Relaxed crystal structures

Hg3Cd8MoTe8Se4 (Cm), relaxed in r2SCAN+rVV10:
{"group": "Im", "cell": {"a": 7.661, "b": 13.675, "c": 14.797, "beta": 87.58}, "sites": [["Mo", "2a", 0.1079, 0, 0.0163], ["Hg", "2a", 0.1509, 0, 0.4976], ["Hg", "2a", 0.8594, 0, 0.2469], ["Hg", "2a", 0.8433, 0, 0.7367], ["Se", "2a", 0.1959, 0, 0.1815], ["Se", "2a", 0.1757, 0, 0.6786], ["Se", "2a", 0.8317, 0, 0.429], ["Se", "2a", 0.8345, 0, 0.9214], ["Cd", "4b", 0.3402, 0.1624, 0.2413], ["Cd", "4b", 0.3228, 0.1571, 0.7466], ["Cd", "4b", 0.668, 0.1596, 0.4883], ["Cd", "4b", 0.6582, 0.1544, 0.9868], ["Te", "4b", 0.3215, 0.1685, 0.4307], ["Te", "4b", 0.3041, 0.155, 0.9381], ["Te", "4b", 0.6893, 0.1656, 0.1775], ["Te", "4b", 0.6727, 0.1677, 0.6795]]}

Hg3Cd8TcTe8Se4 (Cm), relaxed in r2SCAN+rVV10:
{"group": "Im", "cell": {"a": 7.786, "b": 13.509, "c": 14.81, "beta": 89.91}, "sites": [["Tc", "2a", 0.1471, 0, 0.0031], ["Hg", "2a", 0.1641, 0, 0.5003], ["Hg", "2a", 0.8384, 0, 0.2516], ["Hg", "2a", 0.8367, 0, 0.7466], ["Se", "2a", 0.1579, 0, 0.1777], ["Se", "2a", 0.1594, 0, 0.6803], ["Se", "2a", 0.8421, 0, 0.4313], ["Se", "2a", 0.8443, 0, 0.9288], ["Cd", "4b", 0.3243, 0.1578, 0.2371], ["Cd", "4b", 0.3228, 0.1589, 0.7387], ["Cd", "4b", 0.6773, 0.1599, 0.4864], ["Cd", "4b", 0.6735, 0.1577, 0.9862], ["Te", "4b", 0.3327, 0.166, 0.4273], ["Te", "4b", 0.3276, 0.1601, 0.9294], ["Te", "4b", 0.6677, 0.1649, 0.1771], ["Te", "4b", 0.6656, 0.1664, 0.6772]]}

CuHg2Cd8MoTe8Se4 (Cm), relaxed in r2SCAN+rVV10:
{"group": "Im", "cell": {"a": 7.635, "b": 13.42, "c": 14.65, "beta": 87.06}, "sites": [["Mo", "2a", 0.1157, 0, 0.0203], ["Hg", "2a", 0.1295, 0, 0.4958], ["Cu", "2a", 0.8735, 0, 0.2457], ["Hg", "2a", 0.8434, 0, 0.7402], ["Se", "2a", 0.1742, 0, 0.1873], ["Se", "2a", 0.1745, 0, 0.6771], ["Se", "2a", 0.8311, 0, 0.4131], ["Se", "2a", 0.8471, 0, 0.926], ["Cd", "4b", 0.346, 0.1602, 0.241], ["Cd", "4b", 0.3183, 0.1609, 0.7425], ["Cd", "4b", 0.6686, 0.157, 0.4872], ["Cd", "4b", 0.6638, 0.1544, 0.9991], ["Te", "4b", 0.3204, 0.169, 0.4325], ["Te", "4b", 0.3122, 0.1474, 0.9393], ["Te", "4b", 0.7006, 0.1516, 0.1882], ["Te", "4b", 0.6744, 0.1686, 0.6795]]}

CuHg2Cd8MoTe8Se4 (Cm), relaxed in r2SCANh:
{"group": "Im", "cell": {"a": 7.675, "b": 13.464, "c": 14.722, "beta": 87.47}, "sites": [["Mo", "2a", 0.1192, 0, 0.0186], ["Hg", "2a", 0.1347, 0, 0.4948], ["Cu", "2a", 0.8694, 0, 0.2488], ["Hg", "2a", 0.8442, 0, 0.7389], ["Se", "2a", 0.1708, 0, 0.1867], ["Se", "2a", 0.1728, 0, 0.6775], ["Se", "2a", 0.8312, 0, 0.417], ["Se", "2a", 0.8478, 0, 0.9259], ["Cd", "4b", 0.3445, 0.1595, 0.241], ["Cd", "4b", 0.3177, 0.161, 0.7423], ["Cd", "4b", 0.6686, 0.157, 0.4888], ["Cd", "4b", 0.666, 0.1546, 0.9996], ["Te", "4b", 0.3214, 0.169, 0.4324], ["Te", "4b", 0.3137, 0.1484, 0.9391], ["Te", "4b", 0.6971, 0.1523, 0.1885], ["Te", "4b", 0.6727, 0.1684, 0.6807]]}

Hg3Cd8RuTe8Se4 (Cm), relaxed in r2SCAN+rVV10:
{"group": "Im", "cell": {"a": 7.752, "b": 13.488, "c": 14.771, "beta": 90.01}, "sites": [["Ru", "2a", 0.1427, 0, 0.0033], ["Hg", "2a", 0.1596, 0, 0.5003], ["Hg", "2a", 0.8416, 0, 0.251], ["Hg", "2a", 0.8379, 0, 0.7487], ["Se", "2a", 0.1587, 0, 0.1732], ["Se", "2a", 0.1596, 0, 0.6803], ["Se", "2a", 0.8373, 0, 0.431], ["Se", "2a", 0.8493, 0, 0.9303], ["Cd", "4b", 0.3248, 0.1579, 0.2356], ["Cd", "4b", 0.324, 0.1578, 0.7409], ["Cd", "4b", 0.6752, 0.1621, 0.4852], ["Cd", "4b", 0.6708, 0.1573, 0.9861], ["Te", "4b", 0.3281, 0.1659, 0.4262], ["Te", "4b", 0.3208, 0.1551, 0.9324], ["Te", "4b", 0.6698, 0.1657, 0.1775], ["Te", "4b", 0.6656, 0.1656, 0.677]]}

Hg3Cd8MoAsTe8Se3 (P1), relaxed in r2SCAN+rVV10:
{"group": "P1", "cell": {"a": 7.885, "b": 10.567, "c": 10.62, "alpha": 86.76, "beta": 69.04, "gamma": 69.48}, "sites": [["Hg", "1a", 0, 0, 0], ["Hg", "1a", 0.0457, 0.4898, 0.5134], ["Hg", "1a", 0.7436, 0.7344, 0.2571], ["Cd", "1a", 0.0363, 0.4008, 0.9201], ["Cd", "1a", 0.0703, 0.91, 0.4041], ["Cd", "1a", 0.3697, 0.5947, 0.0893], ["Cd", "1a", 0.3982, 0.0717, 0.5902], ["Cd", "1a", 0.4037, 0.658, 0.6632], ["Cd", "1a", 0.4136, 0.1665, 0.1477], ["Cd", "1a", 0.722, 0.3431, 0.3439], ["Cd", "1a", 0.7261, 0.8552, 0.8382], ["Mo", "1a", 0.7431, 0.26, 0.7559], ["As", "1a", 0.7111, 0.088, 0.9216], ["Te", "1a", 0.0536, 0.2175, 0.118], ["Te", "1a", 0.0592, 0.7262, 0.6085], ["Te", "1a", 0.3829, 0.89, 0.7899], ["Te", "1a", 0.3843, 0.4582, 0.8552], ["Te", "1a", 0.3855, 0.3993, 0.2825], ["Te", "1a", 0.4083, 0.9739, 0.347], ["Te", "1a", 0.7214, 0.6451, 0.0195], ["Te", "1a", 0.7308, 0.1463, 0.54], ["Se", "1a", 0.052, 0.8119, 0.187], ["Se", "1a", 0.0672, 0.2884, 0.6877], ["Se", "1a", 0.7273, 0.5598, 0.45]]}
